Relaxed structures from a DFT study of an interstitial O2 molecule in amorphous InGaZnO4 of low density (4.75 g/cm³)

They can include metastable forms and reference structures, such as a clean host or a free molecule. Learned potentials proposed many of the starting structures, and made any amorphous part.

A periodic cell (Ga24In24O98Zn24, charge -2), relaxed in HSE06:
170
Lattice="13.7357 0 0 0 13.7357 0 0 0 13.7357" pbc="T T T"
O 4.669 4.983 0.02
O 12.232 10.068 0.038
Ga 9.732 1.825 0.115
O 13.091 3.231 0.088
Ga 9.338 5.037 0.221
O 9.283 9.52 0.21
Ga 13.098 11.651 0.155
O 7.915 1.223 0.253
O 6.607 7.436 0.337
O 9.17 12.457 0.259
Ga 6.287 5.657 0.519
Zn 2.68 9.376 0.467
O 10.196 3.489 0.828
Zn 5.143 8.447 0.802
O 6.428 11.874 0.785
O 11.989 12.932 0.845
In 1.371 3.248 1.048
Zn 8.326 8.056 1.021
O 0.996 11.618 0.997
In 4.271 1.876 1.1
O 1.951 5.368 1.168
O 0.987 8.931 1.357
O 4.012 13.521 1.427
O 0.629 0.971 1.549
Ga 12.006 3.808 1.505
O 9.129 6.341 1.482
In 8.431 10.944 1.485
Zn 2.026 13.252 1.501
In 0.173 6.263 1.724
O 11.758 5.619 1.759
O 4.137 9.561 1.912
O 9.902 1.019 1.999
Zn 7.899 0.863 2.219
Ga 10.778 13.18 2.217
O 2.833 2.711 2.393
O 6.342 5.385 2.364
O 0.085 4.113 2.463
O 7.787 9.289 2.533
Zn 5.526 12.318 2.544
In 0.901 10.492 2.837
O 5.365 2.647 2.881
O 8.16 2.726 2.869
Ga 10.339 6.076 2.851
O 9.828 11.746 2.873
O 11.659 2.823 3.052
Ga 6.77 3.794 3.162
Zn 3.765 3.983 3.315
O 6.667 13.676 3.256
Zn 0.09 0.179 3.389
O 1.519 12.56 3.447
Ga 9.881 2.703 3.479
O 13.708 7.046 3.539
O 12.749 10.167 3.618
Ga 4.044 9.63 3.728
O 11.998 13.179 3.654
O 10.511 7.604 3.815
Zn 12.33 8.34 3.882
O 9.757 4.688 3.983
In 5.919 6.59 4.043
Zn 8.748 8.66 4.036
O 4.619 11.391 3.982
In 13.327 3.235 4.225
Zn 5.571 1.095 4.259
O 4.21 5.394 4.353
O 2.272 9.937 4.365
In 11.138 11.166 4.393
O 7.82 6.999 4.644
O 4.643 8.123 4.599
O 6.85 4.517 4.918
In 3.017 12.38 4.902
O 3.817 0.562 4.979
O 13.711 1.386 4.96
O 9.951 1.611 4.976
Zn 11.399 0.293 5.28
Ga 8.593 5.372 5.28
Ga 0.053 6.517 5.304
O 9.841 9.731 5.354
Zn 3.455 6.686 5.538
O 13.517 4.705 5.583
O 12.534 7.747 5.841
O 1.648 7.171 5.859
O 5.733 1.933 6.076
O 11.112 12.149 6.208
In 10.583 7.926 6.283
Zn 1.903 9.752 6.3
Ga 3.854 1.516 6.537
Ga 6.658 3.446 6.47
O 9.513 6.22 6.648
O 8.501 3.749 6.694
O 2.561 11.558 6.715
Zn 0.276 0.937 6.838
In 9.845 2.192 6.933
O 11.547 0.917 7.15
Zn 10.094 10.75 7.217
O 2.398 0.634 7.414
Zn 13.21 4.149 7.431
O 3.477 2.972 7.546
O 3.681 6.31 7.488
O 13.61 12.886 7.573
O 11.24 3.676 7.688
O 6.138 4.209 8.023
In 1.782 7.018 7.959
O 10.265 9.017 7.989
O 1.515 9.065 7.981
Ga 11.803 12.98 8.033
O 0.097 2.432 8.185
O 0.041 5.81 8.188
In 9.763 5.037 8.3
In 1.756 12.515 8.393
In 4.14 4.679 8.595
O 10.355 11.99 8.705
O 9.578 1.745 8.972
In 2.09 2.198 8.99
In 11.809 2.075 9.133
O 10.935 6.315 9.454
O 2.29 4.269 9.603
Ga 12.783 6.359 9.609
O 12.027 0.115 9.745
Ga 6.809 3.835 9.726
O 12.864 8.21 9.672
O 8.501 4.526 9.846
In 10.741 8.414 9.881
O 1.638 0.336 10.025
In 0.937 9.168 10.024
O 1.563 11.199 10.002
O 1.874 7.229 10.059
O 6.853 2.023 10.267
O 8.435 10.525 10.44
Ga 9.64 11.922 10.38
Ga 8.638 1.437 10.491
O 5.246 4.485 10.468
Zn 13.584 0.031 10.743
O 11.613 3.357 10.67
Ga 1.583 5.564 10.733
O 3.584 1.977 10.796
O 9.222 9.437 10.971
O 13.492 5.41 11.091
O 8.747 13.425 11.121
Zn 5.334 1.164 11.224
Zn 9.922 4.099 11.199
O 10.819 11.438 11.742
Ga 2.232 1.181 11.873
O 0.39 1.728 11.884
Zn 13.059 3.56 11.853
O 11.272 8.286 11.916
O 8.969 2.52 12.008
In 4.075 3.724 12.047
In 1.76 11.558 12.042
O 5.758 13.211 12.006
O 0.85 9.601 12.139
O 2.545 5.139 12.195
O 13.636 12.72 12.446
O 10.324 5.444 12.508
Ga 10.49 9.783 12.617
Zn 11.779 6.601 12.656
O 2.709 13.341 12.67
Zn 10.702 12.939 12.88
O 11.134 1.067 12.952
O 5.38 2.281 13.039
Zn 7.222 2.793 12.981
O 3.419 10.712 12.998
In 7.549 13.101 12.967
O 2.7 2.417 13.358
In 4.524 12.34 13.427
O 7.593 4.592 13.543
Ga 13.632 8.862 13.54
In 13.104 0.959 13.62
O 13.326 7.073 13.633
O 3.573 7.753 13.619
Ga 3.121 6.049 13.693
